Relaxed surfaces of AgSbO3 (R-3c)

Miller indices refer to the conventional cell with roughly a = 5.4 Å, c = 13.7 Å. A slab's termination, or an adsorbate's site, needn't be the most stable one. Unless it was free, the lattice is the bulk crystal's, which may come from another functional.

A (10-11) slab with OH added as an adsorbate (8 Ag, 1 H, 25 O and 8 Sb atoms, net moment 1 μB), relaxed in r2SCAN with the first 24 atoms held:
42
Lattice="5.5128 0 0 0 9.5881 0 0 0 23.407" pbc="T T F"
Ag 0.057 0.529 5.748
O 5.042 6.604 5.708
Ag 3.648 8.162 5.762
O 2.366 0.137 5.93
O 1.282 2.547 6.278
Sb 2.502 1.5 7.294
Sb 0.02 6.438 7.489
Ag 5.247 3.264 7.578
O 1.583 5.399 7.736
O 4.261 0.764 7.854
O 0.37 8.154 8.196
O 3.147 3.15 8.328
O 4.171 5.658 8.571
O 1.351 0.971 8.747
Sb 5.289 0.017 9.444
Sb 2.576 4.734 9.37
O 0.915 3.834 9.977
O 3.656 8.681 9.992
O 2.099 6.381 10.339
Ag 5.364 6.387 10.426
Ag 2.608 1.597 10.481
O 4.856 1.602 10.568
O 3.672 4.149 10.93
O 0.9 8.891 10.915
Sb 5.335 3.25 11.542
Sb 2.547 7.961 11.465
O 4.084 6.939 12.181
O 1.416 2.345 12.371
O 0.35 4.836 12.597
O 3.177 9.452 12.624
O 1.461 7.33 13.022
Ag 2.56 4.721 13.108
O 4.309 2.603 13.189
Sb 2.776 1.511 13.419
Sb 5.318 6.488 13.669
O 3.93 5.487 14.611
O 4.762 8.028 14.777
Ag 0.76 9.38 15.096
O 2.268 1.248 15.186
O 1.085 5.928 15.181
Ag 2.813 7.277 15.227
H 0.544 5.667 15.936

A (10-11) slab with OH added as an adsorbate (8 Ag, 1 H, 25 O and 8 Sb atoms, net moment 0.8 μB), relaxed in r2SCAN with the first 24 atoms held:
42
Lattice="5.5128 0 0 0 9.5881 0 0 0 23.407" pbc="T T F"
Ag 0.057 0.529 5.748
O 5.042 6.604 5.708
Ag 3.648 8.162 5.762
O 2.366 0.137 5.93
O 1.282 2.547 6.278
Sb 2.502 1.5 7.294
Sb 0.02 6.438 7.489
Ag 5.247 3.264 7.578
O 1.583 5.399 7.736
O 4.261 0.764 7.854
O 0.37 8.154 8.196
O 3.147 3.15 8.328
O 4.171 5.658 8.571
O 1.351 0.971 8.747
Sb 5.289 0.017 9.444
Sb 2.576 4.734 9.37
O 0.915 3.834 9.977
O 3.656 8.681 9.992
O 2.099 6.381 10.339
Ag 5.364 6.387 10.426
Ag 2.608 1.597 10.481
O 4.856 1.602 10.568
O 3.672 4.149 10.93
O 0.9 8.891 10.915
Sb 2.526 7.99 11.472
Sb 5.371 3.188 11.568
O 4.107 7.033 12.224
O 1.5 2.333 12.33
O 0.379 4.802 12.62
O 3.065 9.439 12.696
Ag 2.585 4.659 13.049
O 1.429 7.249 12.971
O 4.186 2.714 13.096
Sb 2.804 1.47 13.641
Sb 5.279 6.388 13.608
O 3.96 5.403 14.596
O 4.208 0.941 15.007
O 1.497 1.491 14.997
H 4.843 1.679 14.989
Ag 0.644 9.194 15.097
Ag 2.308 6.494 15.307
O 0.256 7.157 15.342

A (10-11) slab (8 Ag, 24 O and 8 Sb atoms), relaxed in r2SCAN with the first 24 atoms held:
40
Lattice="5.5128 0 0 0 9.5881 0 0 0 23.407" pbc="T T F"
Ag 0.057 0.529 5.748
O 5.042 6.604 5.708
Ag 3.648 8.162 5.762
O 2.366 0.137 5.93
O 1.282 2.547 6.278
Sb 2.502 1.5 7.294
Sb 0.02 6.438 7.489
Ag 5.247 3.264 7.578
O 1.583 5.399 7.736
O 4.261 0.764 7.854
O 0.37 8.154 8.196
O 3.147 3.15 8.328
O 4.171 5.658 8.571
O 1.351 0.971 8.747
Sb 5.289 0.017 9.444
Sb 2.576 4.734 9.37
O 0.915 3.834 9.977
O 3.656 8.681 9.992
O 2.099 6.381 10.339
Ag 5.364 6.387 10.426
Ag 2.608 1.597 10.481
O 4.856 1.602 10.568
O 3.672 4.149 10.93
O 0.9 8.891 10.915
Sb 5.333 3.251 11.536
Sb 2.532 7.967 11.463
O 4.108 7.015 12.159
O 1.42 2.333 12.335
O 0.389 4.836 12.581
O 3.125 9.42 12.708
O 1.506 7.219 13.054
O 4.346 2.578 13.17
Ag 2.492 4.708 13.327
Sb 2.778 1.547 13.419
Sb 5.258 6.486 13.612
O 4.033 5.443 14.626
O 5.121 7.851 14.974
Ag 0.895 9.411 15.141
O 2.288 1.379 15.199
Ag 2.809 7.451 15.151

A (10-11) slab (8 Ag, 24 O and 8 Sb atoms), relaxed in HSE06+D4 with the first 24 atoms held:
40
Lattice="5.5128 0 0 0 9.5881 0 0 0 23.407" pbc="T T F"
Ag 0.057 0.529 5.748
O 5.042 6.604 5.708
Ag 3.648 8.162 5.762
O 2.366 0.137 5.93
O 1.282 2.547 6.278
Sb 2.502 1.5 7.294
Sb 0.02 6.438 7.489
Ag 5.247 3.264 7.578
O 1.583 5.399 7.736
O 4.261 0.764 7.854
O 0.37 8.154 8.196
O 3.147 3.15 8.328
O 4.171 5.658 8.571
O 1.351 0.971 8.747
Sb 5.289 0.017 9.444
Sb 2.576 4.734 9.37
O 0.915 3.834 9.977
O 3.656 8.681 9.992
O 2.099 6.381 10.339
Ag 5.364 6.387 10.426
Ag 2.608 1.597 10.481
O 4.856 1.602 10.568
O 3.672 4.149 10.93
O 0.9 8.891 10.915
Sb 2.524 7.965 11.443
Sb 5.333 3.253 11.519
O 4.1 7.035 12.128
O 1.421 2.351 12.32
O 0.37 4.835 12.548
O 3.094 9.422 12.674
O 1.499 7.198 13.009
O 4.343 2.557 13.127
Ag 2.505 4.717 13.25
Sb 2.778 1.545 13.369
Sb 5.251 6.491 13.557
O 4.047 5.451 14.568
O 5.118 7.863 14.887
O 2.274 1.391 15.131
Ag 2.821 7.447 15.133
Ag 0.845 9.455 15.075

A (10-11) slab with OH added as an adsorbate (8 Ag, 1 H, 25 O and 8 Sb atoms, net moment 1 μB), relaxed in HSE06+D4 with the first 24 atoms held:
42
Lattice="5.5128 0 0 0 9.5881 0 0 0 23.407" pbc="T T F"
Ag 0.057 0.529 5.748
O 5.042 6.604 5.708
Ag 3.648 8.162 5.762
O 2.366 0.137 5.93
O 1.282 2.547 6.278
Sb 2.502 1.5 7.294
Sb 0.02 6.438 7.489
Ag 5.247 3.264 7.578
O 1.583 5.399 7.736
O 4.261 0.764 7.854
O 0.37 8.154 8.196
O 3.147 3.15 8.328
O 4.171 5.658 8.571
O 1.351 0.971 8.747
Sb 5.289 0.017 9.444
Sb 2.576 4.734 9.37
O 0.915 3.834 9.977
O 3.656 8.681 9.992
O 2.099 6.381 10.339
Ag 5.364 6.387 10.426
Ag 2.608 1.597 10.481
O 4.856 1.602 10.568
O 3.672 4.149 10.93
O 0.9 8.891 10.915
Sb 2.544 7.962 11.448
Sb 5.33 3.249 11.522
O 4.075 6.948 12.164
O 1.405 2.354 12.337
O 0.318 4.828 12.576
O 3.145 9.457 12.601
Ag 2.565 4.724 13.023
O 1.448 7.326 12.981
O 4.303 2.577 13.146
Sb 2.759 1.52 13.37
Sb 5.323 6.483 13.619
O 3.953 5.466 14.581
O 4.73 7.986 14.729
Ag 0.624 9.469 14.996
O 2.197 1.281 15.106
O 1.087 5.939 15.125
Ag 2.839 7.195 15.171
H 0.578 5.624 15.876
